Computed properties of Ti7Co (Pm-3)

Ti7Co was built from Ta7Ir (Pm-3; itself a constructed crystal) by replacing Ir by Co, then replacing Ta by Ti.

The geometry is from r2SCAN (VASP, 500 eV cutoff) under symmetry constraints. Single-point runs followed with the hybrid HSE06 (VASP). Values from PBEsol (VASP) follow a separate relaxation.

Computing times, on virtual CPUs of a shared Intel Xeon server
Method | k-points | One run
r2SCAN (VASP) | 7×7×7 | not given
r2SCAN (GPAW) | 7×7×7 | 3.9 min on 6 CPUs
PBEsol (VASP) | 7×7×7 | not given
mBEEF (VASP) | 7×7×7 | not given
N12-SX (VASP) | 6×6×6 | not given
HSE06 (VASP) | 6×6×6 | not given
RPA@r2SCAN (VASP) | n/a | not given
One run is the wall time to compute the 8-atom cell from scratch, at fixed geometry with those k-points, plus any analysis of its bands, orbitals and charges, which differs between methods. N12-SX (VASP) takes its exact exchange from every second k-point along each axis. HSE06 (VASP) takes its exact exchange from every second k-point along each axis. The RPA's time for a cell covers about twenty starts of its program, on the primitive cell and several k-meshes, which count as one run.

A machine-learned potential finds that this structure, once disturbed, distorts and gains at least 81 meV per atom. The properties listed below are for a state with no moment on Co. HSE06 tends to make a metal's bands too wide and its moments too large, so a GGA is often nearer to measurement. The density of states is a broadened average over interpolated bands, and can be 20% or more from the value at the Fermi level itself.

The crystal is cubic (Pm-3). Its primitive cell in JSON:
{"lattice_angstrom": [[-5.0339, 0.0, 0.0], [0.0, -5.0339, 0.0], [0.0, 0.0, 5.0339]], "species": ["Ti", "Ti", "Ti", "Ti", "Ti", "Ti", "Ti", "Co"], "fractional": [[0.0, 0.0, 0.0], [0.2586, 0.0, 0.5], [0.7414, 0.0, 0.5], [0.5, 0.2586, 0.0], [0.5, 0.7414, 0.0], [0.0, 0.5, 0.2586], [0.0, 0.5, 0.7414], [0.5, 0.5, 0.5]]}

Method | Formation energy (eV/atom) | Volume per atom (Å³) | Density of states at E_F (states/eV per atom)
r2SCAN | 0.098 | 15.94 | 1.82
HSE06 | n/a | n/a | 1.01
PBEsol | 0.020 | 15.34 | 1.77

It has no band gap in r2SCAN, and the states at the Fermi level are mainly Ti d. It has none in N12-SX or HSE06 either. The force field EAM disagrees on the volume per atom, giving 17.25 Å³.

At 0 K, the machine-learned potential MACE-MPA-0 finds almost no stiffness against one strain. In r2SCAN it is unstable against its elements. The RPA's numerical error is about 5 meV per atom in a crystal with a clear gap and 15 in one without, or at times three times that, so it doesn't resolve smaller differences. Its formation energies count from magnetic elements whose own energies can be 0.1 to 0.2 eV per atom off. In RPA@r2SCAN (VASP), at the r2SCAN geometry, this crystal's formation energy from the elements is 0.100 eV/atom.